Relaxed structures from a DFT study of these cases:
- (1-ethyl-1,4-cyclohexadiene)(ethylbenzene)ruthenium adsorbed on a full inhibitor layer of (dimethylamino)trimethylsilane (bound by SiMe3(NMe2) → SiC5H14N* + ½ H2; 1.9 per nm²), less one molecule per cell, on bare Ru(0001)
- the reaction Ru(PhEt)(Et-chd) → Ru(PhEt)* + Et-chd* (Ru(PhEt)(Et-chd) = (1-ethyl-1,4-cyclohexadiene)(ethylbenzene)ruthenium) at a full inhibitor layer of (dimethylamino)trimethylsilane (bound by SiMe3(NMe2) → SiC5H14N* + ½ H2; 1.9 per nm²), less one molecule per cell, on bare Ru(0001)
- (1-ethyl-1,4-cyclohexadiene)(ethylbenzene)ruthenium adsorbed on a full inhibitor layer of (dimethylamino)trimethylsilane (bound by SiMe3(NMe2) → SiC5H14N* + ½ H2; 1.9 per nm²) on bare Ru(0001)
- the reaction Ru(PhEt)(Et-chd) → Ru(PhEt)* + Et-chd* (Ru(PhEt)(Et-chd) = (1-ethyl-1,4-cyclohexadiene)(ethylbenzene)ruthenium) at a full inhibitor layer of (dimethylamino)trimethylsilane (bound by SiMe3(NMe2) → SiC5H14N* + ½ H2; 1.9 per nm²) on bare Ru(0001)

They can include metastable forms and reference structures, such as a clean host or a free molecule. Learned potentials proposed many of the starting structures, and made any amorphous part.

A molecule (C16H22Ru), relaxed in r2SCAN+rVV10:
39
C16H22Ru
Ru -0.769 0.481 -0.25
C 2.785 1.777 0.95
C 1.647 2.747 0.667
C 0.631 2.263 -0.332
C -0.732 2.672 -0.203
C -1.716 2.321 -1.17
C -1.375 1.452 -2.215
C -0.053 0.936 -2.281
C 0.957 1.39 -1.386
H 2.389 0.802 1.241
H 3.427 1.635 0.08
H 3.413 2.151 1.759
H 2.054 3.702 0.313
H 1.119 2.974 1.598
H -1.012 3.295 0.639
H -2.729 2.688 -1.068
H -2.121 1.131 -2.93
H 0.204 0.219 -3.051
H 1.966 1.013 -1.493
C 1.013 -3.715 -0.442
C 0.855 -2.228 -0.769
C -0.204 -1.583 0.079
C -1.559 -1.524 -0.335
C -2.615 -1.321 0.731
C -2.05 -0.075 1.38
C -0.698 -0.134 1.804
C 0.032 -1.438 1.573
H 1.791 -4.176 -1.053
H 1.284 -3.856 0.606
H 0.078 -4.249 -0.618
H 0.601 -2.108 -1.827
H 1.813 -1.719 -0.613
H -1.838 -1.897 -1.317
H -2.751 -2.177 1.415
H -3.582 -1.108 0.274
H -2.716 0.689 1.768
H -0.315 0.584 2.523
H 1.101 -1.325 1.771
H -0.327 -2.287 2.181

A slab (C31H64N3Ru101Si3), relaxed in r2SCAN+rVV10 with the first 50 atoms held:
202
Lattice="13.485 0 0 -6.7425 11.6784 0 0 0 30" pbc="T T F"
Ru 0 1.557 6
Ru 2.697 1.557 6
Ru 5.394 1.557 6
Ru 8.091 1.557 6
Ru 10.788 1.557 6
Ru -1.349 3.893 6
Ru 1.348 3.893 6
Ru 4.045 3.893 6
Ru 6.742 3.893 6
Ru 9.439 3.893 6
Ru -2.697 6.229 6
Ru 0 6.229 6
Ru 2.697 6.229 6
Ru 5.394 6.229 6
Ru 8.091 6.229 6
Ru -4.046 8.564 6
Ru -1.349 8.564 6
Ru 1.348 8.564 6
Ru 4.045 8.564 6
Ru 6.742 8.564 6
Ru -5.394 10.9 6
Ru -2.697 10.9 6
Ru 0 10.9 6
Ru 2.697 10.9 6
Ru 5.394 10.9 6
Ru 1.348 0.779 8.126
Ru 4.045 0.779 8.126
Ru 6.742 0.779 8.126
Ru 9.439 0.779 8.126
Ru 12.136 0.779 8.126
Ru 0 3.114 8.126
Ru 2.697 3.114 8.126
Ru 5.394 3.114 8.126
Ru 8.091 3.114 8.126
Ru 10.788 3.114 8.126
Ru -1.349 5.45 8.126
Ru 1.348 5.45 8.126
Ru 4.045 5.45 8.126
Ru 6.742 5.45 8.126
Ru 9.439 5.45 8.126
Ru -2.697 7.786 8.126
Ru 0 7.786 8.126
Ru 2.697 7.786 8.126
Ru 5.394 7.786 8.126
Ru 8.091 7.786 8.126
Ru -4.046 10.121 8.126
Ru -1.349 10.121 8.126
Ru 1.348 10.121 8.126
Ru 4.045 10.121 8.126
Ru 6.742 10.121 8.126
Ru 0.003 1.569 10.249
Ru 2.694 1.564 10.248
Ru 4.052 3.901 10.249
Ru 9.442 3.891 10.249
Ru 0.003 6.219 10.249
Ru 8.079 6.225 10.246
Ru 4.035 8.565 10.246
Ru 6.737 8.561 10.248
Ru 0.01 10.891 10.25
Ru 5.398 1.563 10.256
Ru 8.089 1.562 10.252
Ru 10.784 1.553 10.251
Ru -1.335 3.891 10.257
Ru 1.343 3.889 10.261
Ru 6.74 3.905 10.257
Ru -2.693 6.222 10.255
Ru 2.696 6.227 10.257
Ru 5.4 6.224 10.261
Ru -4.057 8.555 10.251
Ru -1.343 8.563 10.251
Ru 1.347 8.571 10.261
Ru -5.396 10.915 10.251
Ru -2.684 10.896 10.253
Ru 2.688 10.891 10.256
Ru 5.387 10.901 10.255
Ru 1.346 0.747 12.332
Ru 4.062 0.804 12.281
Ru 6.734 0.818 12.281
Ru 9.46 0.797 12.291
Ru 12.105 0.753 12.276
Ru 2.733 3.13 12.309
Ru 5.398 3.097 12.293
Ru 8.098 3.085 12.29
Ru 10.763 3.122 12.29
Ru 9.48 5.435 12.277
Ru -1.367 5.451 12.288
Ru 1.377 5.462 12.292
Ru 4.018 5.459 12.294
Ru 0.002 7.75 12.315
Ru -2.688 7.762 12.282
Ru 2.708 7.753 12.288
Ru 5.365 7.802 12.306
Ru 8.122 7.802 12.324
Ru -4.045 10.12 12.276
Ru -1.373 10.142 12.333
Ru 4.063 10.132 12.288
Ru 6.717 10.124 12.281
Ru -0.009 3.102 12.4
Ru 6.761 5.452 12.399
Ru 1.349 10.133 12.391
C 1.304 0.309 14.427
H 0.199 7.227 14.385
C 8.533 8.042 14.407
C -1.691 10.352 14.442
H 2.984 3.542 14.548
H 4.88 7.855 14.506
H 9.13 0.389 14.687
N -0.106 2.989 14.696
H 11.26 3.055 14.665
H 8.002 3.637 14.72
H 9.035 5.085 14.711
N 6.942 5.474 14.691
H -3.971 7.643 14.711
H -4.986 9.093 14.735
N 1.323 10.231 14.664
H -6.276 11.331 14.714
H 7.364 0.558 14.812
H 11.943 1.42 14.814
H -2.588 9.81 14.781
H -1.816 11.401 14.753
H -4.513 11.494 14.764
H 0.935 4.826 14.908
H -0.833 4.954 14.915
H 4.84 5.391 14.948
H 2.434 8.435 14.877
H 3.399 9.922 14.85
H 5.658 3.821 14.955
C -1.417 2.464 15.126
C 8.101 4.662 15.109
C 1.477 11.625 15.123
C 2.466 9.475 15.214
Si 1.204 1.901 15.348
C 0.015 4.35 15.258
C 5.735 4.864 15.286
Si 7.196 7.165 15.324
C -0.198 7.733 15.289
Si -0.256 9.596 15.312
C 2.798 2.871 15.406
C 5.544 8.026 15.373
H 5.694 9.107 15.446
H 3.646 2.181 15.451
H -1.205 7.337 15.451
H 0.445 7.38 16.103
H 11.958 2.532 16.217
H 8.18 4.619 16.203
H 1.568 11.664 16.214
H 2.823 3.508 16.298
H 4.977 7.697 16.251
H 2.472 9.507 16.314
H 0.005 4.329 16.358
H 5.776 4.884 16.387
H 9.397 2.66 16.559
C 0.765 1.549 17.15
C 7.725 6.994 17.126
C -0.306 10.036 17.144
H -0.09 0.876 17.247
H 8.764 6.67 17.209
H 7.052 3.13 17.303
H -0.409 11.108 17.316
C 8.984 2.155 17.425
H 1.624 1.042 17.602
H -2.845 4.987 17.613
H 7.659 7.983 17.591
H -1.186 9.55 17.577
H 4.72 1.457 17.693
H 0.568 2.445 17.745
H 7.11 6.314 17.722
H 0.566 9.687 17.705
C 7.673 2.43 17.85
H 10.828 1.11 17.884
H -0.646 6.14 17.86
C 9.796 1.269 18.174
H -1.629 3.849 18.177
C -2.202 4.738 18.467
C -1.251 5.905 18.739
C 4.669 1.32 18.776
H 4.777 0.254 18.981
C 7.144 1.79 19.015
H -1.809 6.806 19.005
H 3.677 1.633 19.109
C 9.252 0.555 19.283
H 5.586 3.198 19.308
H 9.085 6.058 19.351
C 5.756 2.132 19.482
Ru 9.044 2.765 19.608
H -0.579 5.673 19.568
C 7.921 0.799 19.67
C 10.441 4.413 19.668
H 3.116 11.518 19.823
C 9.451 5.446 20.177
H 11.73 2.841 20.44
H 7.51 0.293 20.537
H 5.693 1.977 20.562
C 10.831 3.427 20.612
H 7.321 4.787 20.558
C 8.366 4.516 20.672
H 9.856 6.13 20.944
C 8.757 3.524 21.603
C 10.22 3.497 21.997
H 8.019 3.016 22.214
H 10.447 2.591 22.56
H 10.547 4.359 22.604

A slab (C31H64N3Ru101Si3), relaxed in r2SCAN+rVV10 with the first 50 atoms held:
202
Lattice="13.485 0 0 -6.7425 11.6784 0 0 0 30" pbc="T T F"
Ru 0 1.557 6
Ru 2.697 1.557 6
Ru 5.394 1.557 6
Ru 8.091 1.557 6
Ru 10.788 1.557 6
Ru -1.349 3.893 6
Ru 1.348 3.893 6
Ru 4.045 3.893 6
Ru 6.742 3.893 6
Ru 9.439 3.893 6
Ru -2.697 6.229 6
Ru 0 6.229 6
Ru 2.697 6.229 6
Ru 5.394 6.229 6
Ru 8.091 6.229 6
Ru -4.046 8.564 6
Ru -1.349 8.564 6
Ru 1.348 8.564 6
Ru 4.045 8.564 6
Ru 6.742 8.564 6
Ru -5.394 10.9 6
Ru -2.697 10.9 6
Ru 0 10.9 6
Ru 2.697 10.9 6
Ru 5.394 10.9 6
Ru 1.348 0.779 8.126
Ru 4.045 0.779 8.126
Ru 6.742 0.779 8.126
Ru 9.439 0.779 8.126
Ru 12.136 0.779 8.126
Ru 0 3.114 8.126
Ru 2.697 3.114 8.126
Ru 5.394 3.114 8.126
Ru 8.091 3.114 8.126
Ru 10.788 3.114 8.126
Ru -1.349 5.45 8.126
Ru 1.348 5.45 8.126
Ru 4.045 5.45 8.126
Ru 6.742 5.45 8.126
Ru 9.439 5.45 8.126
Ru -2.697 7.786 8.126
Ru 0 7.786 8.126
Ru 2.697 7.786 8.126
Ru 5.394 7.786 8.126
Ru 8.091 7.786 8.126
Ru -4.046 10.121 8.126
Ru -1.349 10.121 8.126
Ru 1.348 10.121 8.126
Ru 4.045 10.121 8.126
Ru 6.742 10.121 8.126
Ru 2.691 1.574 10.241
Ru 5.399 1.574 10.249
Ru 10.785 1.558 10.25
Ru -1.348 3.889 10.248
Ru 4.042 3.895 10.233
Ru 6.733 3.896 10.249
Ru 0.004 6.224 10.248
Ru 8.085 6.231 10.238
Ru -4.045 8.563 10.232
Ru -1.351 8.563 10.225
Ru 4.043 8.566 10.247
Ru 6.74 8.554 10.244
Ru -5.387 10.899 10.239
Ru -2.682 10.893 10.216
Ru -0.011 1.565 10.258
Ru 8.091 1.555 10.257
Ru 1.34 3.898 10.258
Ru 9.434 3.897 10.258
Ru -2.714 6.231 10.259
Ru 2.693 6.224 10.258
Ru 5.407 6.235 10.258
Ru 1.341 8.569 10.259
Ru 0.014 10.883 10.257
Ru 2.685 10.887 10.261
Ru 5.383 10.906 10.251
Ru 1.367 0.81 12.302
Ru 4.03 0.771 12.264
Ru 6.721 0.77 12.318
Ru 9.46 0.796 12.291
Ru 12.101 0.761 12.285
Ru 5.379 3.11 12.279
Ru 8.094 3.083 12.293
Ru 10.741 3.121 12.284
Ru 4.025 5.445 12.282
Ru -1.382 5.475 12.285
Ru 1.361 5.48 12.296
Ru 9.471 5.464 12.293
Ru -2.667 7.771 12.296
Ru -0.027 7.757 12.288
Ru 2.71 7.755 12.292
Ru 5.341 7.783 12.307
Ru -4.085 10.077 12.314
Ru 4.068 10.115 12.286
Ru 6.745 10.131 12.323
Ru -1.36 10.161 12.333
Ru -0.059 3.142 12.388
Ru 2.679 3.09 12.362
Ru 6.746 5.398 12.391
Ru 1.393 10.082 12.407
Ru 8.064 7.811 12.518
C -5.264 9.425 13.834
C 2.348 1.905 14.145
H 7.178 9.936 14.102
C -1.079 11.314 14.142
H 6.384 0.525 14.244
H 1.67 0.969 14.204
H 4.736 0.011 14.603
H 3.281 1.54 14.603
N 6.801 5.241 14.591
H 11.355 2.167 14.714
N -0.257 3.147 14.717
H 8.718 4.349 14.735
Si 7.471 6.963 14.65
H -0.61 7.665 14.672
N 1.484 10.044 14.724
H 12.749 1.074 14.827
H 7.351 3.216 14.813
H -1.893 4.476 14.821
H 4.755 5.733 14.794
H -4.828 9.442 14.838
H 3.263 11.176 14.824
H 8.526 0.466 14.918
H 5.124 4 14.871
H -0.306 5.265 14.862
H 1.685 7.933 14.867
H 3.204 8.842 14.905
H 2.16 5.31 14.955
C 7.703 4.216 15.118
H 5.214 8.021 15.102
C -1.133 2.041 15.157
C -0.871 4.399 15.212
C 5.477 5 15.164
C 2.164 8.838 15.245
C 2.246 11.206 15.236
Si -0.24 10.097 15.278
Si 1.425 2.949 15.366
H 9.789 6.314 15.441
H -2.02 8.413 15.38
C -0.929 8.371 15.449
C 6.145 7.871 15.657
C 2.12 4.621 15.805
C 8.926 6.835 15.861
H 6.509 8.859 15.945
H -4.229 7.841 16.131
H 7.732 4.263 16.215
H 3.143 4.489 16.165
H 12.25 2.03 16.251
H -0.917 4.416 16.311
H 5.509 5.053 16.263
H 2.158 8.825 16.345
H 2.305 11.183 16.332
H -0.662 7.952 16.427
H 1.543 5.079 16.613
H 5.912 7.322 16.575
H 0.99 0.945 16.803
H 5.692 2.115 16.753
H 8.629 6.334 16.788
C 1.318 1.973 16.973
H 8.338 2.471 17.032
C -0.247 10.749 17.042
H 6.84 0.1 17.135
H 2.314 1.926 17.42
H -1.271 10.704 17.426
H 4.351 2.998 17.481
H 10.432 1.321 17.705
H 0.651 2.422 17.712
C 5.216 2.371 17.703
H 0.368 10.129 17.702
C 8.449 2.103 18.044
H 6.496 4.041 18.149
H 4.861 1.445 18.159
H -1.304 3.5 18.249
H -2.808 5.552 18.175
C 9.626 1.438 18.419
C 6.179 3.11 18.63
H 8.26 5.536 18.761
H -0.192 5.646 18.915
C 7.405 2.319 19.002
H 0.944 4.3 19.042
C -3.018 5.54 19.249
C -1.149 3.734 19.309
C 0.018 4.715 19.447
H 5.66 3.4 19.547
C 9.004 5.248 19.496
H -2.658 6.496 19.667
C 9.797 1.008 19.759
H -0.906 2.788 19.806
Ru 9.244 3.144 19.873
C -2.416 4.298 19.883
H 10.736 0.562 20.066
C 7.528 1.735 20.294
H 0.189 4.964 20.496
C 8.721 1.109 20.689
C 8.617 4.966 20.829
H 6.723 1.863 21.009
H 7.575 5.031 21.123
C 10.676 4.03 21.221
H 8.832 0.727 21.695
H 11.267 3.349 21.827
C 9.707 4.989 21.879
H -3.366 5.99 22.093
H 9.34 4.575 22.819

A slab (C31H64N3Ru101Si3), relaxed in r2SCAN+rVV10 with the first 50 atoms held:
202
Lattice="13.485 0 0 -6.7425 11.6784 0 0 0 30" pbc="T T F"
Ru 0 1.557 6
Ru 2.697 1.557 6
Ru 5.394 1.557 6
Ru 8.091 1.557 6
Ru 10.788 1.557 6
Ru -1.349 3.893 6
Ru 1.348 3.893 6
Ru 4.045 3.893 6
Ru 6.742 3.893 6
Ru 9.439 3.893 6
Ru -2.697 6.229 6
Ru 0 6.229 6
Ru 2.697 6.229 6
Ru 5.394 6.229 6
Ru 8.091 6.229 6
Ru -4.046 8.564 6
Ru -1.349 8.564 6
Ru 1.348 8.564 6
Ru 4.045 8.564 6
Ru 6.742 8.564 6
Ru -5.394 10.9 6
Ru -2.697 10.9 6
Ru 0 10.9 6
Ru 2.697 10.9 6
Ru 5.394 10.9 6
Ru 1.348 0.779 8.126
Ru 4.045 0.779 8.126
Ru 6.742 0.779 8.126
Ru 9.439 0.779 8.126
Ru 12.136 0.779 8.126
Ru 0 3.114 8.126
Ru 2.697 3.114 8.126
Ru 5.394 3.114 8.126
Ru 8.091 3.114 8.126
Ru 10.788 3.114 8.126
Ru -1.349 5.45 8.126
Ru 1.348 5.45 8.126
Ru 4.045 5.45 8.126
Ru 6.742 5.45 8.126
Ru 9.439 5.45 8.126
Ru -2.697 7.786 8.126
Ru 0 7.786 8.126
Ru 2.697 7.786 8.126
Ru 5.394 7.786 8.126
Ru 8.091 7.786 8.126
Ru -4.046 10.121 8.126
Ru -1.349 10.121 8.126
Ru 1.348 10.121 8.126
Ru 4.045 10.121 8.126
Ru 6.742 10.121 8.126
Ru 8.089 1.559 10.244
Ru 6.74 3.894 10.24
Ru 9.446 3.889 10.246
Ru 2.697 6.231 10.248
Ru 5.399 6.227 10.232
Ru -4.057 8.549 10.224
Ru 4.041 8.567 10.232
Ru 6.747 8.562 10.241
Ru 2.693 10.895 10.246
Ru 0 1.567 10.256
Ru 2.686 1.563 10.261
Ru 5.397 1.56 10.256
Ru 10.788 1.563 10.261
Ru -1.342 3.894 10.257
Ru 1.346 3.889 10.251
Ru 4.043 3.892 10.262
Ru -2.694 6.229 10.255
Ru -0.003 6.225 10.254
Ru 8.088 6.23 10.251
Ru -1.347 8.566 10.259
Ru 1.346 8.577 10.26
Ru -5.4 10.912 10.251
Ru -2.69 10.888 10.258
Ru 0.005 10.883 10.256
Ru 5.395 10.9 10.256
Ru 4.041 0.787 12.294
Ru 6.754 0.804 12.282
Ru 9.457 0.799 12.283
Ru 12.12 0.757 12.3
Ru 8.098 3.123 12.303
Ru 10.763 3.122 12.293
Ru 9.442 5.41 12.291
Ru -1.353 5.456 12.278
Ru 1.35 5.464 12.29
Ru 6.762 5.463 12.3
Ru 4.055 5.589 12.349
Ru -2.721 7.775 12.318
Ru 0.011 7.769 12.314
Ru 2.728 7.76 12.278
Ru 5.402 7.79 12.282
Ru -4.062 10.098 12.281
Ru 4.075 10.11 12.277
Ru 6.71 10.118 12.284
Ru 1.351 0.781 12.367
Ru 5.535 3.04 12.373
Ru -0.008 3.136 12.405
Ru 2.642 3.084 12.355
Ru 8.087 7.778 12.367
Ru 1.384 10.14 12.394
Ru -1.34 10.162 12.357
C -4.208 8.474 14.012
Ru 4.188 3.918 14.081
H -3.161 8.055 14.231
H -4.07 9.605 14.168
H 0.286 7.263 14.269
H 11.635 0.429 14.526
C 1.598 0.785 14.508
C -1.386 10.552 14.49
H 9.385 0.356 14.622
H 11.257 3.197 14.725
N -0.097 3.267 14.71
H 0.858 5.16 14.671
H 3.596 9.812 14.718
N 1.521 10.239 14.662
H -1.297 11.627 14.707
H 7.637 0.587 14.806
H 2.553 1.264 14.773
H -1.518 4.824 14.781
H 9.775 5.815 14.755
H 2.525 8.402 14.857
H -2.355 10.25 14.898
H -5.084 11.433 14.881
H 5.918 5.695 15.022
C -1.405 3.793 15.14
H 1.918 3.803 15.104
H 5.993 8.333 15.076
H 6.74 9.914 15.113
C 1.734 11.631 15.098
C 0.91 4.213 15.228
C -0.134 7.76 15.174
C 2.655 9.445 15.155
H -1.17 7.423 15.268
Si -0.049 9.619 15.331
Si 0.23 1.617 15.41
H 4.183 7.399 15.377
C 12.092 0.699 15.493
C 5.027 5.443 15.592
C 6.694 8.952 15.636
H 8.954 4.552 15.669
C 9.336 5.579 15.734
Si 8.388 8.182 15.65
C 4.108 6.463 15.912
H 11.349 1.28 16.047
N 8.269 6.5 16.05
H 0.442 7.298 15.984
H 5.505 11.439 16.031
H 8.617 0.009 16.187
H 5.733 3.482 16.194
H -1.489 3.802 16.238
C 4.934 4.21 16.28
H 0.736 4.427 16.289
H 2.744 9.51 16.25
H 6.275 1.299 16.378
H 10.149 5.593 16.483
H 6.302 9.131 16.643
H 3.789 1.13 16.792
H -4.132 10.17 16.807
C 3.164 6.284 16.896
H -3.062 8.777 16.994
C -4.111 9.089 16.976
H 8.099 2.469 17.109
H 2.481 7.092 17.142
H -2.204 11.293 17.136
C 0.702 1.872 17.216
C 0.066 9.801 17.208
H 1.675 2.353 17.328
C 3.964 4.053 17.297
H 7.253 5.183 17.328
C 7.663 6.197 17.335
C 5.84 1.279 17.375
C 4.492 0.652 17.492
H 6.835 6.878 17.545
C 3.092 5.076 17.625
H 0.921 9.235 17.593
H 0.14 10.822 17.579
H 0.769 0.885 17.685
H -0.827 9.356 17.658
H -0.034 2.45 17.784
H 3.942 3.135 17.872
H -4.529 8.904 17.97
C 7.905 2.377 18.184
H 8.385 6.261 18.167
C 6.534 1.799 18.387
H 9.01 0.522 18.463
H 1.146 5.308 18.478
H 9.998 1.981 18.61
H 7.939 3.393 18.596
C 9.02 1.55 18.832
C 2.14 4.956 18.78
C 3.953 0.689 18.883
H 2.973 0.253 19.048
H 2.034 3.906 19.061
H 2.716 6.823 19.737
C 5.977 1.836 19.782
C 4.617 1.223 19.906
H 8.916 1.513 19.918
C 2.609 5.767 19.991
H 5.951 2.882 20.128
H 3.58 5.409 20.338
H 6.667 1.342 20.479
H 1.899 5.687 20.816
H 4.171 1.218 20.896

A slab (C26H50N2Ru101Si2), relaxed in r2SCAN+rVV10 with the first 50 atoms held:
181
Lattice="13.485 0 0 -6.7425 11.6784 0 0 0 27.5" pbc="T T F"
Ru 0 1.557 6
Ru 2.697 1.557 6
Ru 5.394 1.557 6
Ru 8.091 1.557 6
Ru 10.788 1.557 6
Ru -1.349 3.893 6
Ru 1.348 3.893 6
Ru 4.045 3.893 6
Ru 6.742 3.893 6
Ru 9.439 3.893 6
Ru -2.697 6.229 6
Ru 0 6.229 6
Ru 2.697 6.229 6
Ru 5.394 6.229 6
Ru 8.091 6.229 6
Ru -4.046 8.564 6
Ru -1.349 8.564 6
Ru 1.348 8.564 6
Ru 4.045 8.564 6
Ru 6.742 8.564 6
Ru -5.394 10.9 6
Ru -2.697 10.9 6
Ru 0 10.9 6
Ru 2.697 10.9 6
Ru 5.394 10.9 6
Ru 1.348 0.779 8.126
Ru 4.045 0.779 8.126
Ru 6.742 0.779 8.126
Ru 9.439 0.779 8.126
Ru 12.136 0.779 8.126
Ru 0 3.114 8.126
Ru 2.697 3.114 8.126
Ru 5.394 3.114 8.126
Ru 8.091 3.114 8.126
Ru 10.788 3.114 8.126
Ru -1.349 5.45 8.126
Ru 1.348 5.45 8.126
Ru 4.045 5.45 8.126
Ru 6.742 5.45 8.126
Ru 9.439 5.45 8.126
Ru -2.697 7.786 8.126
Ru 0 7.786 8.126
Ru 2.697 7.786 8.126
Ru 5.394 7.786 8.126
Ru 8.091 7.786 8.126
Ru -4.046 10.121 8.126
Ru -1.349 10.121 8.126
Ru 1.348 10.121 8.126
Ru 4.045 10.121 8.126
Ru 6.742 10.121 8.126
Ru 5.391 1.546 10.236
Ru 2.689 1.564 10.24
Ru 4.031 3.897 10.24
Ru 6.753 3.9 10.242
Ru 9.433 3.898 10.246
Ru 0.001 6.232 10.241
Ru -4.068 8.553 10.24
Ru -1.337 8.564 10.218
Ru 4.042 8.568 10.234
Ru -5.399 10.917 10.25
Ru 2.695 10.892 10.248
Ru 5.389 10.908 10.244
Ru 0.004 1.571 10.261
Ru 8.086 1.569 10.26
Ru 10.789 1.56 10.255
Ru -1.341 3.897 10.259
Ru 1.339 3.89 10.257
Ru -2.706 6.22 10.252
Ru 2.694 6.23 10.26
Ru 5.416 6.225 10.261
Ru 8.096 6.221 10.259
Ru 6.752 8.547 10.252
Ru 1.346 8.571 10.255
Ru -2.697 10.887 10.257
Ru 0.007 10.875 10.26
Ru 6.719 0.742 12.282
Ru 4.018 0.778 12.264
Ru 9.473 0.793 12.286
Ru 12.112 0.773 12.278
Ru 2.694 3.13 12.291
Ru 5.316 3.077 12.287
Ru 10.759 3.136 12.286
Ru -1.357 5.474 12.275
Ru 1.347 5.488 12.291
Ru 3.998 5.485 12.283
Ru -2.674 7.792 12.269
Ru 0.013 7.772 12.284
Ru 2.711 7.769 12.283
Ru 5.363 7.806 12.288
Ru -4.08 10.112 12.286
Ru 4.083 10.115 12.269
Ru 6.708 10.118 12.269
Ru -1.305 10.16 12.333
Ru 1.332 0.78 12.361
Ru -0.027 3.148 12.403
Ru 8.104 3.108 12.383
Ru 9.459 5.444 12.36
Ru 1.418 10.118 12.394
Ru 6.695 5.462 12.483
Ru 8.114 7.776 12.457
C 6.288 3.834 14.045
H -2.276 8.374 13.958
H 5.411 3.031 14.091
H -4.585 9.853 14.109
H 6.291 0.506 14.23
C -1.039 11.201 14.2
C -4.552 8.698 14.275
H 4.793 5.365 14.409
C 1.097 0.599 14.489
C 7.568 3.28 14.477
H 6.607 9.701 14.453
H 8.512 0.793 14.605
H 11.269 3.483 14.638
H 3.044 3.627 14.597
C 5.853 5.118 14.566
H 3.348 11.655 14.58
H 0.157 0.081 14.717
N -0.111 3.29 14.72
Ru 8.252 6.255 14.666
C -3.156 8.271 14.683
N 1.701 10.347 14.694
H -1.995 11.505 14.66
H 1.085 5.041 14.847
H -0.654 5.33 14.773
H 3.597 9.442 14.813
H 11.85 1.831 14.949
H 7.478 2.273 14.892
H -0.25 7.762 14.93
H 2.242 8.314 14.932
H -4.839 11.648 14.892
C 2.339 11.636 15.02
H -2.448 6.202 15.132
C -1.457 2.886 15.171
C 0.114 4.668 15.19
H 5.823 8.353 15.183
C 2.592 9.304 15.229
C -3.259 6.903 15.276
Si 1.131 2.167 15.416
C 8.326 4.208 15.366
H 4.093 7.183 15.42
C 7.984 8.356 15.366
H -2.775 9.014 15.407
C 6.644 9.056 15.354
Si 0.033 10.234 15.382
C 2.794 3.013 15.477
H 3.573 2.25 15.566
H 9.291 3.846 15.714
C -0.235 8.429 15.801
C 6.354 5.543 15.858
H 9.181 0.101 16.105
H -1.582 3.059 16.25
H 3.478 5.734 16.187
H 0.067 4.73 16.289
C 7.537 4.955 16.31
H 2.659 9.363 16.326
H 2.856 3.664 16.354
C 4.076 6.63 16.361
C 9.422 6.841 16.425
H 0.586 8.11 16.45
H -1.155 8.28 16.366
H 5.45 10.539 16.373
C 6.336 9.927 16.568
C 8.623 8.076 16.73
C 5.479 6.294 16.839
H 7.162 10.603 16.794
H 6.897 0.511 16.959
C 0.014 11.11 17.049
H 3.56 7.239 17.106
H 5.98 7.213 17.146
H -4.264 8.919 17.131
C 0.669 1.9 17.227
H 9.617 6.097 17.188
H 7.836 5.108 17.34
H -0.243 1.313 17.352
H 7.857 7.862 17.476
H 6.132 9.334 17.463
H -0.963 10.948 17.516
H 1.481 1.345 17.708
H 5.414 5.682 17.746
H 0.768 10.722 17.74
H 0.55 2.836 17.781
